Relaxed crystal structures

Fe2AlSi (Pm-3m), relaxed in r2SCAN:
{"group": "Pm-3m", "cell": {"a": 5.561}, "sites": [["Fe", "8g", 0.2579, 0.2579, 0.2579], ["Al", "1a", 0, 0, 0], ["Al", "3d", 0.5, 0, 0], ["Si", "1b", 0.5, 0.5, 0.5], ["Si", "3c", 0, 0.5, 0.5]]}
